Relaxed structures: Pm-3n Nb3Pt(110) on Pm-3m RuAl(110)

3 cells of Nb3Pt(110) on 9 of RuAl(110), with [1-1-1] along [2-21]; the film is strained by +0.0% and +0.0% in the plane and +0.1% along its normal. The learned potential PET-MAD placed the film on the substrate, for up to three pairs of terminations. DFT then relaxed up to 6 Å on each side of the interface, with the rest of the substrate held and the rest of the film rigid, and the same atoms of each slab alone.

The strained slab of Pm-3n Nb3Pt(110) alone (72 Nb and 24 Pt atoms), relaxed in r2SCAN+rVV10:
96
Lattice="2.9786 8.4249 0 -11.9146 4.2124 0 0 0 26.88" pbc="T T F"
Nb -7.62 3.554 6.773
Nb -9.872 4.708 6.773
Nb -2.001 5.173 6.802
Nb -0.595 7.303 6.802
Nb -5.244 5.948 6.911
Nb -9.268 10.738 6.911
Pt 0.528 4.855 7.743
Pt -3.125 7.619 7.743
Pt -1.039 0.531 7.777
Pt -4.537 3.519 7.778
Pt -7.893 6.227 7.75
Pt -6.619 10.459 7.75
Nb -10.779 6.396 8.44
Nb -3.733 10.291 8.441
Nb -1.822 3.271 8.469
Nb -5.762 7.856 8.462
Nb -8.751 8.83 8.463
Nb -0.777 9.203 8.469
Nb -8.745 4.131 9.478
Nb -6.266 4.832 9.476
Nb -3.787 5.552 9.48
Nb -1.298 6.237 9.463
Nb 1.19 6.923 9.48
Nb -8.246 11.855 9.476
Nb -8.291 7.135 10.336
Nb -6.221 9.551 10.336
Nb -1.324 1.546 10.359
Nb -4.252 2.503 10.359
Nb 0.655 3.901 10.355
Nb -3.253 8.573 10.355
Pt -6.999 2.723 11.236
Pt -10.491 5.539 11.236
Pt -5.531 6.965 11.217
Pt -8.981 9.722 11.217
Pt -2.054 4.138 11.25
Pt -0.543 8.337 11.251
Nb -4.775 4.306 12.162
Nb -7.753 5.36 12.163
Nb 0.19 5.71 12.162
Nb -2.788 6.764 12.163
Nb 2.176 8.168 12.163
Nb -6.761 11.327 12.162
Nb -2.788 2.026 13.075
Nb -0.307 2.727 13.075
Nb -9.738 7.642 13.075
Nb -7.257 8.344 13.075
Nb -4.774 9.046 13.075
Nb -2.293 9.748 13.075
Nb -7.258 3.604 13.989
Nb -10.235 4.657 13.988
Nb -2.293 5.009 13.989
Nb -5.271 6.061 13.988
Nb -0.307 7.465 13.988
Nb -9.243 10.625 13.989
Pt -1.051 0.621 14.901
Pt -4.527 3.429 14.901
Pt 0.438 4.833 14.901
Pt -8.001 6.237 14.901
Pt -3.037 7.642 14.901
Pt -6.512 10.45 14.901
Nb -1.799 3.259 15.833
Nb -10.736 6.403 15.832
Nb -5.772 7.807 15.832
Nb -8.749 8.876 15.833
Nb -0.807 9.211 15.832
Nb -3.785 10.28 15.833
Nb -8.74 4.133 16.696
Nb -6.257 4.831 16.695
Nb -3.775 5.538 16.696
Nb -1.292 6.235 16.695
Nb 1.189 6.942 16.696
Nb -8.242 11.852 16.695
Nb -1.296 1.462 17.619
Nb -4.287 2.577 17.618
Nb 0.677 3.981 17.618
Nb -8.246 7.079 17.619
Nb -3.281 8.483 17.619
Nb -6.273 9.598 17.618
Pt -7.029 2.809 18.588
Pt -2.064 4.214 18.588
Pt -10.466 5.445 18.592
Pt -5.502 6.849 18.592
Pt -0.537 8.253 18.592
Pt -9.014 9.83 18.588
Nb -4.772 4.333 19.382
Nb -7.743 5.328 19.385
Nb 0.192 5.737 19.382
Nb -2.779 6.732 19.385
Nb 2.185 8.136 19.385
Nb -6.758 11.354 19.382
Nb -2.784 2.024 20.093
Nb -0.301 2.73 20.094
Nb -9.734 7.641 20.093
Nb -7.251 8.346 20.094
Nb -4.769 9.045 20.093
Nb -2.287 9.751 20.094
